Relaxed surfaces of Si3Y4 (I-43d)

Miller indices refer to the conventional cell with roughly a = 8.8 Å. A slab's termination, or an adsorbate's site, needn't be the most stable one. Unless it was free, the lattice is the bulk crystal's, which may come from another functional.

A (100) slab (18 Si and 24 Y atoms), relaxed in r2SCAN with the first 16 atoms held:
42
Lattice="8.7957 0 0 0 8.7957 0 0 0 28.4935" pbc="T T F"
Y 4.976 4.976 12.048
Y 3.819 8.217 12.048
Si 4.398 2.199 12.569
Y 7.175 1.621 13.09
Y 1.621 2.777 13.09
Si 1.099 0 13.668
Si 7.696 4.398 13.668
Y 1.621 6.018 14.247
Y 7.175 7.175 14.247
Si 4.398 6.597 14.768
Y 3.819 0.578 15.289
Y 4.976 3.819 15.289
Si 6.597 1.099 15.867
Si 2.199 3.298 15.867
Y 0.578 0.578 16.446
Y 8.217 3.819 16.446
Y 7.762 3.837 7.926
Si 8.735 6.347 8.31
Y 2.701 6.127 8.796
Y 6.041 7.057 8.818
Si 5.152 4.32 9.04
Si 3.553 8.791 9.198
Y 2.741 2.735 9.904
Y 5.868 1.616 10.041
Si 8.676 2.334 10.255
Y 0.547 8.373 10.616
Y 8.305 5.098 10.993
Si 2.247 5.506 11.495
Si 6.643 7.719 11.474
Si 8.793 6.594 16.872
Y 2.706 6.023 17.384
Y 6.086 7.169 17.383
Si 5.32 4.405 18.255
Si 3.471 8.785 18.254
Y 6.101 1.495 18.747
Y 2.689 2.901 18.744
Si 8.792 2.197 18.943
Y 7.945 4.996 19.617
Y 0.844 8.194 19.616
Si 1.874 5.481 20.111
Si 6.917 7.709 20.113
Y 4.396 6.595 20.226

A (100) slab (18 Si and 24 Y atoms), relaxed in r2SCAN with the first 17 atoms held:
42
Lattice="8.7957 0 0 0 8.7957 0 0 0 27.9725" pbc="T T F"
Y 0.578 0.578 11.527
Y 8.217 3.819 11.527
Si 0 6.597 12.048
Y 2.777 6.018 12.569
Y 6.018 7.175 12.569
Si 3.298 0 13.147
Si 5.497 4.398 13.147
Y 6.018 1.621 13.726
Y 2.777 2.777 13.726
Si 0 2.199 14.247
Y 8.217 4.976 14.768
Y 0.578 8.217 14.768
Si 2.199 5.497 15.346
Si 6.597 7.696 15.346
Y 4.976 4.976 15.925
Y 3.819 8.217 15.925
Si 4.398 2.199 16.446
Si 4.398 2.199 7.876
Y 7.128 1.791 8.289
Y 1.668 2.607 8.289
Si 8.085 4.415 8.705
Si 0.711 8.779 8.705
Y 1.649 6.084 9.376
Y 7.147 7.11 9.376
Si 4.398 6.597 10.088
Y 3.829 0.554 10.224
Y 4.967 3.844 10.224
Si 6.58 1.077 10.992
Si 2.215 3.321 10.992
Y 7.181 1.668 16.95
Y 1.615 2.73 16.95
Si 7.74 4.471 17.563
Si 1.055 8.723 17.563
Y 1.681 5.994 18.136
Y 7.115 7.199 18.136
Si 4.398 6.597 18.519
Y 3.92 0.58 19.078
Y 4.875 3.818 19.078
Si 6.635 1.482 19.82
Si 2.161 2.916 19.82
Y 0.458 0.575 20.171
Y 8.338 3.823 20.171

A (211) slab (18 Si and 24 Y atoms), relaxed in r2SCAN with the first 18 atoms held:
42
Lattice="7.6173 0 0 0 12.439 0 0 0 25.6939" pbc="T T F"
Y 3.475 0 10.862
Y 7.283 6.219 10.862
Y 4.744 8.511 11.241
Y 0.936 10.147 11.241
Y 2.271 3.11 11.713
Y 6.08 3.11 11.713
Si 0.635 0.777 12.162
Si 4.443 5.442 12.162
Y 2.205 7.037 13.036
Y 6.014 11.621 13.036
Si 6.983 8.552 13.06
Si 3.174 10.107 13.06
Si 4.443 1.555 13.509
Si 0.635 4.665 13.509
Y 2.205 0 14.453
Y 6.014 6.219 14.453
Y 7.283 2.292 14.832
Y 3.475 3.928 14.832
Y 2.34 1.912 7.888
Y 6.149 4.308 7.888
Y 7.446 9.198 8.28
Y 3.637 9.461 8.28
Si 5.512 7.068 8.451
Si 1.704 11.591 8.451
Si 4.519 2.502 9.387
Si 0.711 3.717 9.387
Y 7.143 0.731 9.496
Y 3.334 5.488 9.496
Si 1.865 7.857 9.874
Si 5.673 10.801 9.874
Y 1.048 9.286 15.554
Y 4.857 9.372 15.554
Si 3.099 6.87 15.722
Si 6.907 11.788 15.722
Si 1.973 2.382 16.619
Si 5.782 3.838 16.619
Y 4.583 0.981 16.661
Y 0.774 5.238 16.661
Si 6.854 7.627 16.973
Si 3.046 11.032 16.973
Y 0.954 0.103 17.792
Y 4.763 6.116 17.792

A (310) slab (24 Si and 32 Y atoms), relaxed in r2SCAN with the first 24 atoms held:
56
Lattice="8.7957 0 0 -4.3978 13.9072 0 0 0 25.7123" pbc="T T F"
Si 3.298 9.04 10.761
Y 7.175 4.904 11.091
Si 2.199 1.738 11.804
Si 4.398 5.215 11.804
Y 0.578 10.394 11.822
Y 8.217 1.025 12.115
Y 6.018 7.979 12.115
Y 1.621 4.538 12.188
Y 3.819 11.492 12.188
Si 1.099 13.212 12.152
Y 4.976 2.122 12.481
Si 0 7.301 12.499
Si -2.199 10.778 12.499
Y 2.777 7.613 13.213
Si -1.099 3.477 13.542
Y -1.621 13.248 13.872
Y 4.976 4.831 14.604
Si 2.199 10.083 14.585
Si 4.398 13.56 14.585
Y 1.621 2.416 14.897
Si 5.497 7.649 14.933
Y -0.578 9.369 14.897
Y -0.578 5.929 14.969
Y 1.621 12.882 14.969
Y -1.185 4.775 7.883
Si 3.393 0.816 8.236
Y 2.71 10.545 8.519
Y 0.8 1.78 9.022
Si 6.545 7.112 9.022
Si 0.031 10.828 9.033
Si 1.343 4.896 9.126
Y 1.556 13.698 9.297
Y 3.9 3.188 9.468
Y 3.817 6.626 9.477
Y -2.711 10.041 9.5
Si 4.345 12.697 9.497
Si 6.807 2.55 9.551
Y 0.458 7.713 9.676
Y -1.606 13.134 10.416
Si 4.434 1.755 15.242
Y 4.951 10.481 15.27
Si 2.219 5.195 15.411
Y 7.143 2.069 16.305
Si -1.232 11.731 16.38
Y 2.951 7.768 16.61
Si 6.432 4.782 17.289
Si 0.23 7.831 17.324
Y 3.759 3.649 17.448
Y -4.012 13.045 17.474
Y 3.773 0.249 17.56
Y 6.268 7.744 17.667
Y 1.408 10.714 17.662
Si 1.328 2.063 17.797
Si 2.06 13.533 17.841
Y 0.401 4.896 17.931
Si 4.19 9.943 17.961

A (321) slab (30 Si and 40 Y atoms), relaxed in r2SCAN with the first 28 atoms held:
70
Lattice="7.6173 0 0 -2.5391 19.0009 0 0 0 28.2904" pbc="T T F"
Y 4.744 6.072 12.042
Y 3.475 15.572 12.042
Si 4.443 2.884 12.367
Y 0.936 7.679 12.351
Y 3.475 10.001 12.413
Si 1.904 17.813 12.955
Si 0.635 1.866 13.542
Y 2.205 4.286 13.527
Y -0.334 16.108 13.588
Si -0.635 5.768 13.836
Si 0.635 10.518 13.836
Y -1.537 12.893 13.836
Y 2.271 12.893 13.836
Si 3.174 7.295 14.13
Y 6.014 8.786 14.393
Y 4.744 18.287 14.393
Y 3.475 0.893 14.702
Si 4.443 15.099 14.718
Y 6.014 3.215 14.764
Si 4.443 11.027 15.305
Y 2.205 9.322 15.939
Si 0.635 14.081 15.893
Y 2.205 16.5 15.878
Si 3.174 3.732 16.187
Y 1.002 6.107 16.187
Y 4.81 6.107 16.187
Si -0.635 17.983 16.187
Si 5.713 0.509 16.481
Y 6.131 2.554 8.02
Y 4.537 17.961 8.868
Si 5.478 5.199 9.049
Si 3.349 15.375 8.963
Si 4.466 0.498 9.101
Y -0.173 7.328 9.275
Y 3.63 7.59 9.329
Si 0.616 1.732 9.473
Y 3.288 3.378 9.742
Y 2.411 12.783 9.745
Si 1.721 9.647 9.875
Y -1.737 14.494 10.045
Y 1.1 16.816 10.071
Si 1.893 5.693 10.596
Y -0.334 3.943 11.183
Si 5.704 8.577 11.17
Y -0.427 10.994 11.204
Si -1.808 17.192 11.333
Y 2.273 0.629 11.481
Y 6.081 0.716 11.506
Si 4.489 12.577 11.559
Si 0.638 14.037 11.625
Y 0.917 1.954 16.719
Y -0.323 11.455 16.692
Si -0.742 8.433 17.042
Y 3.503 13.122 17.046
Y -1.589 15.405 17.067
Si 6.947 4.276 17.561
Y 4.777 2.55 18.176
Si 2.968 7.216 18.219
Y 4.576 9.811 18.246
Si 1.993 11.201 18.485
Si 3.119 15.898 18.53
Y 1.024 18.142 18.577
Y 5.042 18.213 18.635
Si 5.797 12.612 18.782
Y 1.878 4.437 18.877
Y 0.781 14 19.047
Y 0.921 8.762 19.204
Si 2.253 1.585 19.252
Si -0.751 16.314 19.806
Y 4.798 14.648 20.332

A (111) slab (30 Si and 40 Y atoms), relaxed in r2SCAN with the first 28 atoms held:
70
Lattice="12.439 0 0 6.2195 10.7725 0 0 0 29.3313" pbc="T T F"
Si 11.662 4.937 12.427
Si 14.771 7.631 12.427
Si 10.884 8.977 12.427
Y 3.928 1.323 12.728
Y 9.329 2.74 12.728
Y 5.401 6.709 12.728
Y 0 0 12.794
Si 6.997 1.347 13.697
Si 3.887 4.04 13.697
Si 7.774 5.386 13.697
Y 13.257 3.119 13.998
Y 8.511 8.505 13.998
Y 15.549 9.922 13.998
Y 12.439 7.182 14.064
Si 2.332 0.449 14.966
Si 10.884 1.795 14.966
Si 5.442 8.528 14.966
Y 6.219 3.591 15.334
Y 10.147 4.914 15.267
Y 15.549 6.331 15.267
Y 11.621 10.3 15.267
Si 13.216 4.937 16.236
Si 10.107 7.631 16.236
Si 13.994 8.977 16.236
Y 8.511 1.323 16.537
Y 3.11 2.74 16.537
Y 7.037 6.709 16.537
Y 0 0 16.603
Y 10.516 5.193 7.902
Y 15.123 6.511 7.902
Y 11.678 9.841 7.902
Si 13.224 4.704 8.642
Si 9.901 7.741 8.642
Si 14.192 9.101 8.642
Y 8.351 1.301 9.028
Y 3.171 2.89 9.028
Y 7.137 6.581 9.028
Si 5.373 1.224 9.747
Si 8.692 4.041 9.747
Si 4.593 5.507 9.747
Y 11.669 2.957 10.311
Y 12.439 7.182 10.318
Y 16.483 8.627 10.311
Y 9.165 9.961 10.311
Si 10.044 0.52 11.166
Si 1.648 1.814 11.166
Si 6.967 8.439 11.166
Y 6.219 3.591 11.397
Y 14.743 4.927 11.505
Y 9.334 6.314 11.505
Y 13.24 10.304 11.505
Si 5.599 1.309 17.48
Si 8.506 4.194 17.48
Si 4.554 5.269 17.48
Y 12.439 7.182 17.802
Y 11.401 3.097 17.981
Y 16.496 8.325 17.981
Y 9.421 10.123 17.981
Si 10.102 0.424 18.703
Si 1.535 1.812 18.703
Si 7.021 8.537 18.703
Y 6.219 3.591 18.883
Y 14.48 4.806 19.135
Y 9.361 6.602 19.135
Y 13.476 10.137 19.135
Si 11.684 5.096 19.937
Si 14.623 7.571 19.937
Si 11.01 8.878 19.937
Y 0 0 20.127
Y 12.439 7.182 21.492

A (332) slab (36 Si and 48 Y atoms), relaxed in r2SCAN with the first 32 atoms held:
84
Lattice="12.439 0 0 0 14.586 0 0 0 27.7847" pbc="T T F"
Y 9.329 1.535 12.091
Y 3.11 8.828 12.091
Y 2.292 0.14 12.338
Y 10.147 7.433 12.338
Si 10.884 4.31 12.585
Y 6.219 6.141 12.634
Si 1.555 11.603 12.585
Y 6.219 13.434 12.634
Si 2.332 2.984 12.819
Si 10.107 10.277 12.819
Si 11.662 0.331 13.288
Y 5.401 2.129 13.276
Si 0.777 7.625 13.288
Y 7.037 9.422 13.276
Y 3.11 5.513 13.967
Y 9.329 12.806 13.967
Y 8.511 4.118 14.213
Y 3.928 11.411 14.213
Si 7.774 0.995 14.46
Y 0 2.826 14.509
Si 4.665 8.288 14.46
Y 0 10.119 14.509
Si 8.552 6.962 14.694
Si 3.887 14.255 14.694
Si 5.442 4.31 15.163
Y 11.621 6.107 15.151
Si 6.997 11.603 15.163
Y 0.818 13.4 15.151
Y 3.11 2.198 15.842
Y 9.329 9.491 15.842
Y 10.147 0.803 16.089
Y 2.292 8.096 16.089
Y 11.691 4.316 7.976
Y 0.748 11.609 7.976
Y 2.759 1.05 8.515
Y 9.68 8.343 8.515
Y 2.088 6.801 8.747
Y 10.351 14.094 8.747
Si 1.778 3.741 8.814
Si 10.661 11.034 8.814
Si 9.918 2.327 9.03
Si 2.521 9.62 9.03
Si 11.656 6.744 9.499
Si 0.783 14.037 9.499
Y 7.131 1.361 9.649
Y 5.308 8.654 9.649
Y 9.196 4.846 10.302
Y 3.243 12.139 10.302
Si 4.588 0.467 10.57
Y 4.049 3.591 10.559
Si 7.851 7.76 10.57
Y 8.39 10.884 10.559
Y 12.42 2.116 10.757
Y 0.019 9.409 10.757
Si 3.875 6.384 10.912
Si 8.564 13.677 10.912
Si 6.962 3.585 11.428
Si 5.477 10.878 11.428
Y 0.836 5.383 11.486
Y 11.603 12.676 11.486
Si 1.658 4.891 16.319
Si 10.781 12.184 16.319
Y 6.22 6.87 16.352
Y 6.219 14.163 16.352
Si 10.156 3.8 16.533
Si 2.283 11.093 16.533
Si 0.695 0.962 16.925
Si 11.744 8.255 16.925
Y 7.222 2.862 17.216
Y 5.217 10.155 17.216
Y 9.321 6.459 17.752
Y 3.118 13.752 17.752
Y 0.045 3.397 17.991
Y 4.147 4.778 18.018
Y 12.394 10.69 17.991
Y 8.292 12.071 18.018
Si 4.599 1.739 18.161
Si 7.84 9.032 18.161
Si 8.42 0.345 18.281
Si 4.019 7.638 18.281
Si 6.967 5.205 18.791
Si 5.472 12.498 18.791
Y 6.22 0.305 19.868
Y 6.219 7.598 19.868

A (411) slab (30 Si and 40 Y atoms), relaxed in r2SCAN with the first 28 atoms held:
70
Lattice="12.439 0 0 -6.2195 13.1935 0 0 0 25.9926" pbc="T T F"
Si -2.332 8.063 11.046
Y 6.219 13.039 11.087
Y 3.11 1.235 11.578
Si 0.777 2.932 11.564
Y -0.818 5.324 11.796
Si 1.555 6.963 11.823
Y 2.292 11.92 11.796
Si 8.552 4.398 12.083
Y 0 9.374 12.123
Y -3.11 10.764 12.614
Si -0.777 12.461 12.601
Y 7.037 1.659 12.833
Y 3.928 8.256 12.833
Si 4.665 3.298 12.86
Si 10.107 0.733 13.119
Y 6.219 5.709 13.16
Si 6.997 8.796 13.637
Y -3.11 7.099 13.651
Y 2.292 4.591 13.869
Y 5.401 11.187 13.869
Si -4.665 12.827 13.897
Y 0 2.044 14.196
Si 2.332 10.262 14.156
Y 9.329 3.434 14.687
Si -0.777 5.131 14.674
Y 3.928 0.926 14.906
Y 0.818 7.523 14.906
Si -1.555 9.162 14.933
Y 2.005 0.163 7.907
Si 11.739 0.759 8.453
Y 3.216 12.283 8.647
Y 0.714 3.165 8.752
Si 3.661 2.255 8.919
Si -1.491 4.913 8.86
Y -2.159 9.736 8.892
Y 0.067 7.182 9.203
Si 0.753 10.171 9.218
Y 3.183 8.479 9.602
Y -0.769 12.742 9.715
Y 8.585 6.038 9.836
Si 7.769 1.04 9.86
Si -3.765 11.682 10.004
Y 6.126 3.395 10.075
Si 5.531 6.523 10.263
Y 10.099 2.447 10.593
Y 3.135 4.854 10.561
Y 6.967 9.041 10.806
Si 4.593 10.599 10.765
Y 0.001 11.568 15.209
Si 3.932 6.655 15.262
Si 6.901 1.464 15.65
Si 7.764 5.562 15.712
Y 5.456 3.901 15.818
Y -3.984 10.447 15.862
Y 3.142 12.951 15.95
Y 6.336 7.943 16.342
Si 2.548 3.045 16.432
Si 5.518 10.845 16.722
Si 11.038 1.862 16.792
Y 2.984 9.398 16.819
Y -2.296 6.761 16.877
Y 0.907 0.237 16.995
Y 0.042 4.157 17.179
Si -2.378 12.323 17.19
Y 2.941 5.662 17.63
Si 0.602 7.109 17.787
Si 1.357 11.421 17.857
Si -3.794 8.702 18.047
Y -0.983 9.765 17.977
Y 6.054 0.468 18.1

A (100) slab (72 Si and 96 Y atoms), relaxed in r2SCAN:
168
Lattice="17.5914 0 0 -8.7957 17.5914 0 0 0 28.4935" pbc="T T F"
Y 5.314 6.317 7.717
Y 14.11 6.317 7.717
Si -0.277 16.344 7.792
Si 8.518 16.344 7.792
Y 7.699 1.397 8.24
Y 16.494 1.397 8.24
Y -1.122 10.43 8.424
Y 7.674 10.43 8.424
Y -2.878 15.74 8.375
Y 5.918 15.74 8.375
Si 6.412 3.956 8.691
Si 15.208 3.956 8.691
Si -2.174 12.996 8.901
Si 6.622 12.996 8.901
Si -1.471 7.655 8.952
Si 7.325 7.655 8.952
Y 0.553 13.829 9.154
Y 9.349 13.829 9.154
Y 0.262 5 9.252
Y 9.058 5 9.252
Y 3.671 3.805 9.433
Y 12.467 3.805 9.433
Y -4.893 12.707 9.434
Y 3.903 12.707 9.434
Si 1.497 10.98 9.539
Si 10.293 10.98 9.539
Si 3.227 6.6 9.619
Si 12.023 6.6 9.619
Si 1.227 2.24 9.712
Si 10.022 2.24 9.712
Si -5.518 15.43 9.726
Si 3.278 15.43 9.726
Y 4.064 9.347 10.312
Y 12.86 9.347 10.312
Y -8.14 16.959 10.367
Y 0.656 16.959 10.367
Y 0.867 8.229 10.521
Y 9.663 8.229 10.521
Y 3.828 0.56 10.555
Y 12.623 0.56 10.555
Si -2.186 17.539 10.808
Si 6.61 17.539 10.808
Si -1.917 8.923 10.979
Si 6.879 8.923 10.979
Y -2.668 6.088 11.227
Y 6.127 6.088 11.227
Y 7.124 2.709 11.397
Y 15.919 2.709 11.397
Y -1.579 11.675 11.519
Y 7.217 11.675 11.519
Y -2.692 14.809 11.58
Y 6.103 14.809 11.58
Si 0.049 5.46 12.023
Si 8.845 5.46 12.023
Si 0.094 14.263 12.01
Si 8.89 14.263 12.01
Si 4.4 3.288 12.054
Si 13.196 3.288 12.054
Si -4.336 12.094 12.117
Si 4.459 12.094 12.117
Y 1.69 11.522 12.525
Y 10.486 11.522 12.525
Y 1.607 2.779 12.591
Y 10.403 2.779 12.591
Y 2.893 5.986 12.572
Y 11.689 5.986 12.572
Y -5.945 14.8 12.596
Y 2.851 14.8 12.596
Si 2.299 8.774 13.074
Si 11.094 8.774 13.074
Si -6.521 17.589 13.126
Si 2.275 17.589 13.126
Y -3.735 9.356 13.572
Y 5.061 9.356 13.572
Y -0.501 17.008 13.626
Y 8.295 17.008 13.626
Y 5.056 0.561 13.665
Y 13.851 0.561 13.665
Y -0.478 8.212 13.654
Y 8.317 8.212 13.654
Si -3.213 6.575 14.105
Si 5.582 6.575 14.105
Si -1.073 2.189 14.217
Si 7.723 2.189 14.217
Si -1.001 10.985 14.217
Si 7.795 10.985 14.217
Si -3.213 15.395 14.328
Si 5.582 15.395 14.328
Y 5.056 3.817 14.768
Y 13.851 3.817 14.768
Y -0.501 4.962 14.808
Y 8.295 4.962 14.808
Y -0.478 13.758 14.779
Y 8.317 13.758 14.779
Y -3.735 12.614 14.862
Y 5.061 12.614 14.862
Si 2.275 4.381 15.307
Si 11.07 4.381 15.307
Si -6.497 13.196 15.359
Si 2.299 13.196 15.359
Y 1.607 1.6 15.842
Y 10.403 1.6 15.842
Y 2.851 7.171 15.837
Y 11.647 7.171 15.837
Y 1.69 10.448 15.908
Y 10.486 10.448 15.908
Y -5.902 15.984 15.861
Y 2.893 15.984 15.861
Si -4.336 9.877 16.317
Si 4.459 9.877 16.317
Si 4.4 1.091 16.379
Si 13.196 1.091 16.379
Si 0.094 7.707 16.423
Si 8.89 7.707 16.423
Si 0.049 16.51 16.41
Si 8.845 16.51 16.41
Y -2.692 7.162 16.854
Y 6.103 7.162 16.854
Y -1.579 10.295 16.914
Y 7.217 10.295 16.914
Y 7.124 1.67 17.036
Y 15.919 1.67 17.036
Y -2.668 15.882 17.206
Y 6.127 15.882 17.206
Si -1.917 13.047 17.454
Si 6.879 13.047 17.454
Si -2.186 4.431 17.625
Si 6.61 4.431 17.625
Y 3.828 3.818 17.878
Y 12.623 3.818 17.878
Y 0.867 13.741 17.912
Y 9.663 13.741 17.912
Y 0.656 5.011 18.066
Y 9.451 5.011 18.066
Y -4.732 12.624 18.121
Y 4.064 12.624 18.121
Si 1.227 2.139 18.721
Si 10.022 2.139 18.721
Si 3.278 6.54 18.707
Si 12.073 6.54 18.707
Si -5.568 15.37 18.814
Si 3.227 15.37 18.814
Si 1.497 10.99 18.894
Si 10.293 10.99 18.894
Y 3.671 0.574 19
Y 12.467 0.574 19
Y 3.903 9.264 18.999
Y 12.698 9.264 18.999
Y 0.262 16.97 19.181
Y 9.058 16.97 19.181
Y 0.553 8.141 19.279
Y 9.349 8.141 19.279
Si -2.174 8.974 19.532
Si 6.622 8.974 19.532
Si -1.471 14.316 19.481
Si 7.325 14.316 19.481
Si 6.412 0.423 19.742
Si 15.208 0.423 19.742
Y -1.122 11.541 20.009
Y 7.674 11.541 20.009
Y -2.878 6.23 20.058
Y 5.918 6.23 20.058
Y -1.097 2.982 20.193
Y 7.699 2.982 20.193
Si -0.277 5.626 20.641
Si 8.518 5.626 20.641
Y -3.481 15.653 20.716
Y 5.314 15.653 20.716
